Relaxed structures from a DFT study of AlMe2Cl adsorbed on bare Si(100), with buckled dimers (p(2×2))

They can include metastable forms and reference structures, such as a clean host or a free molecule. Learned potentials proposed many of the starting structures, and made any amorphous part.

A slab (AlC2ClH22Si56), relaxed in r2SCAN+rVV10 with the first 32 atoms held:
82
Lattice="10.8715 0 0 0 10.8715 0 0 0 30" pbc="T T F"
H 0.814 0.797 5.007
H 6.227 0.815 5
H 1.92 1.904 5.007
H 7.338 1.927 5
H 3.515 3.532 5.007
H 8.969 3.509 5
H 4.622 4.638 5.007
H 10.08 4.62 5
H 6.25 6.233 5.007
H 0.791 6.251 5
H 7.356 7.339 5.007
H 1.903 7.362 5
H 3.533 8.945 5
H 8.951 8.968 5.007
H 4.644 10.056 5
H 10.057 10.074 5.007
Si 0 0 5.929
Si 5.436 0 5.929
Si 2.718 2.718 5.929
Si 8.154 2.718 5.929
Si 0 5.436 5.929
Si 5.436 5.436 5.929
Si 2.718 8.154 5.929
Si 8.154 8.154 5.929
Si 4.077 1.359 7.287
Si 9.513 1.359 7.287
Si 1.359 4.077 7.287
Si 6.795 4.077 7.287
Si 4.077 6.795 7.287
Si 9.513 6.795 7.287
Si 1.359 9.513 7.287
Si 6.795 9.513 7.287
Si 8.145 0.01 8.644
Si 5.48 2.678 8.643
Si 10.826 2.764 8.643
Si 2.708 5.445 8.644
Si 8.168 5.422 8.645
Si 0.041 8.11 8.643
Si 5.393 8.197 8.641
Si 2.727 10.863 8.646
Si 1.336 1.383 9.904
Si 4.1 4.061 9.909
Si 6.776 6.814 9.898
Si 9.529 9.49 9.909
Si 6.819 1.344 10.092
Si 9.496 4.094 10.106
Si 1.374 6.77 10.092
Si 4.059 9.531 10.096
Si 2.72 2.717 11.232
Si 5.456 5.424 11.225
Si 8.166 8.134 11.225
Si 0.002 10.87 11.232
Si 5.436 0.01 11.493
Si 8.154 2.712 11.512
Si 0.006 5.436 11.512
Si 2.708 8.154 11.493
Si 6.656 4.093 12.748
Si 4.184 6.757 12.729
Si 9.496 6.933 12.748
Si 6.833 9.406 12.729
Si 9.669 1.36 12.77
Si 4.082 1.507 12.762
Si 1.358 3.92 12.77
Si 1.212 9.508 12.762
Si 2.024 0.695 13.496
Si 3.428 4.694 13.502
Si 8.896 10.162 13.502
Si 7.612 5.978 13.786
Si 5.925 7.664 14.031
Si 0.452 2.266 14.223
Si 5.021 3.148 14.206
Si 10.442 8.569 14.206
Cl 7.974 5.614 15.922
Al 6.247 7.347 16.489
H 4.596 5.392 16.759
H 8.218 8.978 16.753
C 4.864 6.274 17.346
C 7.326 8.733 17.335
H 3.951 6.858 17.492
H 6.751 9.657 17.454
H 5.185 5.922 18.331
H 7.66 8.429 18.331

A slab (AlC2ClH22Si56), relaxed in r2SCAN+rVV10 with the first 32 atoms held:
82
Lattice="10.8715 0 0 0 10.8715 0 0 0 30" pbc="T T F"
H 0.814 0.797 5.007
H 6.227 0.815 5
H 1.92 1.904 5.007
H 7.338 1.927 5
H 3.515 3.532 5.007
H 8.969 3.509 5
H 4.622 4.638 5.007
H 10.08 4.62 5
H 6.25 6.233 5.007
H 0.791 6.251 5
H 7.356 7.339 5.007
H 1.903 7.362 5
H 3.533 8.945 5
H 8.951 8.968 5.007
H 4.644 10.056 5
H 10.057 10.074 5.007
Si 0 0 5.929
Si 5.436 0 5.929
Si 2.718 2.718 5.929
Si 8.154 2.718 5.929
Si 0 5.436 5.929
Si 5.436 5.436 5.929
Si 2.718 8.154 5.929
Si 8.154 8.154 5.929
Si 4.077 1.359 7.287
Si 9.513 1.359 7.287
Si 1.359 4.077 7.287
Si 6.795 4.077 7.287
Si 4.077 6.795 7.287
Si 9.513 6.795 7.287
Si 1.359 9.513 7.287
Si 6.795 9.513 7.287
Si 8.143 0.016 8.645
Si 5.474 2.688 8.646
Si 10.827 2.758 8.648
Si 2.707 5.449 8.646
Si 8.175 5.406 8.638
Si 0.048 8.111 8.639
Si 5.394 8.195 8.638
Si 2.717 10.867 8.649
Si 1.323 1.375 9.926
Si 4.097 4.073 9.921
Si 6.781 6.797 9.876
Si 9.543 9.501 9.896
Si 6.82 1.362 10.092
Si 9.497 4.085 10.113
Si 1.374 6.77 10.098
Si 4.049 9.529 10.087
Si 2.717 2.721 11.234
Si 5.463 5.437 11.234
Si 8.21 8.088 11.16
Si 10.851 0.003 11.266
Si 5.428 0.014 11.465
Si 8.148 2.721 11.537
Si 10.867 5.441 11.513
Si 2.694 8.172 11.5
Si 6.886 9.378 12.582
Si 4.174 6.77 12.735
Si 9.484 6.934 12.75
Si 9.63 1.325 12.802
Si 4.068 1.499 12.755
Si 1.346 3.92 12.769
Si 6.678 4.15 12.768
Si 1.179 9.491 12.788
Si 2.006 0.676 13.492
Si 3.414 4.698 13.509
Si 8.792 10.182 13.71
Si 6.026 7.603 13.945
Si 7.744 5.899 13.965
Si 0.445 2.253 14.21
Si 5.016 3.162 14.172
Si 10.438 8.53 14.258
Al 5.761 9.441 15.442
H 8.98 4.631 15.687
C 8.223 5.42 15.722
Cl 7.662 10.569 15.842
H 4.285 0.56 16.023
H 3.324 9.931 16.002
H 7.36 5.041 16.272
H 8.645 6.272 16.257
C 4.285 10.369 16.282
H 4.375 10.303 17.372

A slab (AlC2ClH22Si56), relaxed in r2SCAN+rVV10 with the first 32 atoms held:
82
Lattice="10.8715 0 0 0 10.8715 0 0 0 30" pbc="T T F"
H 0.814 0.797 5.007
H 6.227 0.815 5
H 1.92 1.904 5.007
H 7.338 1.927 5
H 3.515 3.532 5.007
H 8.969 3.509 5
H 4.622 4.638 5.007
H 10.08 4.62 5
H 6.25 6.233 5.007
H 0.791 6.251 5
H 7.356 7.339 5.007
H 1.903 7.362 5
H 3.533 8.945 5
H 8.951 8.968 5.007
H 4.644 10.056 5
H 10.057 10.074 5.007
Si 0 0 5.929
Si 5.436 0 5.929
Si 2.718 2.718 5.929
Si 8.154 2.718 5.929
Si 0 5.436 5.929
Si 5.436 5.436 5.929
Si 2.718 8.154 5.929
Si 8.154 8.154 5.929
Si 4.077 1.359 7.287
Si 9.513 1.359 7.287
Si 1.359 4.077 7.287
Si 6.795 4.077 7.287
Si 4.077 6.795 7.287
Si 9.513 6.795 7.287
Si 1.359 9.513 7.287
Si 6.795 9.513 7.287
Si 8.119 0.017 8.64
Si 5.467 2.677 8.647
Si 10.828 2.772 8.633
Si 0.043 8.11 8.639
Si 5.409 8.196 8.649
Si 2.739 10.854 8.639
Si 2.714 5.431 8.653
Si 8.165 5.437 8.651
Si 1.361 1.402 9.871
Si 4.092 4.039 9.943
Si 6.797 6.833 9.939
Si 9.517 9.499 9.877
Si 6.781 1.332 10.105
Si 9.493 4.101 10.092
Si 1.382 6.769 10.087
Si 4.072 9.525 10.095
Si 0.002 0.018 11.126
Si 5.447 5.439 11.24
Si 2.749 2.648 11.274
Si 8.21 8.165 11.282
Si 5.405 0.002 11.546
Si 8.129 2.727 11.472
Si 0.018 5.421 11.502
Si 2.725 8.145 11.478
Si 1.261 9.628 12.591
Si 9.62 1.326 12.657
Si 1.395 3.923 12.739
Si 6.646 4.066 12.767
Si 4.221 6.784 12.759
Si 9.558 6.906 12.812
Si 6.77 9.36 12.793
Si 3.97 1.401 12.863
Si 3.447 4.712 13.502
Si 7.474 6.114 13.511
Si 8.814 10.185 13.473
Si 0.524 2.116 14.007
Si 2.172 0.361 14.065
Si 10.516 8.688 14.071
Si 4.983 3.125 14.178
Si 5.89 7.673 14.203
H 2.816 7.441 15.266
H 10.064 3.535 15.547
C 10.788 2.728 15.678
Al 1.436 9.538 15.828
H 10.324 1.917 16.24
C 2.566 7.985 16.182
H 0.756 3.104 16.266
H 3.504 8.262 16.67
H 2.032 7.296 16.844
Cl 0.454 10.44 17.495
